Relaxed structures: Ti4Mo3

Films of Ti4Mo3 were cut with (001), (100) or (110) faces. Each has the bulk's composition, and bare surfaces. Indices refer to the conventional cell of the ordered crystal (C2/m). On the cubic axes of the simpler crystal in which Ti and Mo aren't told apart, (001) is of the type {411}, (100) is of the type {332} and (110) is of the type {521}. The in-plane lattice was held at the bulk's, and all atoms relaxed.

The (001) surface of Ti4Mo3 (C2/m), 10.4 Å film, relaxed in r2SCAN:
14
Lattice="4.4657 0 0 -2.2328 4.8078 0 0 0 22.5234" pbc="T T F"
Mo 0 0.942 6.744
Ti 0 3.645 7.189
Ti 2.233 1.65 7.73
Mo 2.233 4.231 8.64
Ti 0 2.021 9.431
Ti 2.233 0.018 10.16
Mo 2.233 2.654 10.827
Mo 0 0.348 11.696
Ti 0 2.984 12.364
Ti 2.233 0.981 13.092
Mo 2.233 3.578 13.883
Ti 0 1.352 14.794
Ti 0 4.164 15.335
Mo 2.233 2.06 15.78

The (001) surface of Ti4Mo3 (C2/m), 10.4 Å film, relaxed in PBEsol:
14
Lattice="4.4129 0 0 -2.2065 4.7667 0 0 0 22.5234" pbc="T T F"
Mo 0 0.912 6.765
Ti 0 3.603 7.206
Ti 2.206 1.614 7.77
Mo 2.206 4.19 8.663
Ti 0 2.012 9.434
Ti 2.206 0.012 10.166
Mo 2.206 2.625 10.838
Mo 0 0.351 11.686
Ti 0 2.964 12.357
Ti 2.206 0.964 13.089
Mo 2.206 3.553 13.86
Ti 0 1.363 14.753
Ti 0 4.14 15.317
Mo 2.206 2.064 15.758

The (100) surface of Ti4Mo3 (C2/m), 9.5 Å film, relaxed in r2SCAN:
14
Lattice="4.4657 0 0 0 5.2807 0 0 0 21.9397" pbc="T T F"
Ti 0 4.686 6.688
Mo 2.233 3.416 7.381
Ti 0 1.983 7.899
Mo 2.233 0.463 8.492
Ti 0 4.419 9.35
Mo 2.233 2.901 9.846
Ti 0 1.657 10.714
Ti 2.233 5.269 11.226
Mo 0 4.025 12.094
Ti 2.233 2.507 12.589
Mo 0 1.182 13.447
Ti 2.233 4.943 14.041
Mo 0 3.509 14.559
Ti 2.233 2.24 15.252

The (100) surface of Ti4Mo3 (C2/m), 9.5 Å film, relaxed in PBEsol:
14
Lattice="4.4129 0 0 0 5.2339 0 0 0 21.9397" pbc="T T F"
Ti 0 4.655 6.718
Mo 2.206 3.396 7.406
Ti 0 1.975 7.916
Mo 2.206 0.486 8.529
Ti 0 4.385 9.353
Mo 2.206 2.886 9.868
Ti 0 1.634 10.701
Ti 2.206 5.231 11.239
Mo 0 3.978 12.071
Ti 2.206 2.48 12.587
Mo 0 1.145 13.41
Ti 2.206 4.89 14.023
Mo 0 3.468 14.534
Ti 2.206 2.21 15.221

The (110) surface of Ti4Mo3 (C2/m), 8.0 Å film, relaxed in r2SCAN:
14
Lattice="5.2807 -0.007 0 -0.5554 5.2718 0 0 0 20.3727" pbc="T T F"
Ti 3.796 0.3 6.707
Ti 0.537 4.167 7.122
Mo 3.009 3.02 7.683
Mo 0.004 1.864 8.198
Mo 2.363 0.632 8.69
Ti 4.19 4.725 9.302
Ti 1.419 3.483 9.864
Ti 3.854 2.152 10.509
Ti 1.084 0.911 11.071
Mo 2.91 5.004 11.683
Mo -0.012 3.779 12.174
Mo 2.264 2.615 12.69
Ti 4.736 1.469 13.25
Ti 2.033 0.064 13.666

The (110) surface of Ti4Mo3 (C2/m), 8.0 Å film, relaxed in PBEsol:
14
Lattice="5.2339 -0.0001 0 -0.5437 5.2244 0 0 0 20.3727" pbc="T T F"
Ti 3.775 0.317 6.736
Ti 0.546 4.152 7.144
Mo 2.974 3.026 7.704
Mo 0.013 1.853 8.218
Mo 2.355 0.631 8.712
Ti 4.176 4.682 9.312
Ti 1.411 3.449 9.871
Ti 3.822 2.143 10.501
Ti 1.058 0.911 11.061
Mo 2.879 4.962 11.66
Mo -0.013 3.739 12.154
Mo 2.26 2.566 12.669
Ti 4.688 1.44 13.229
Ti 2.002 0.051 13.637
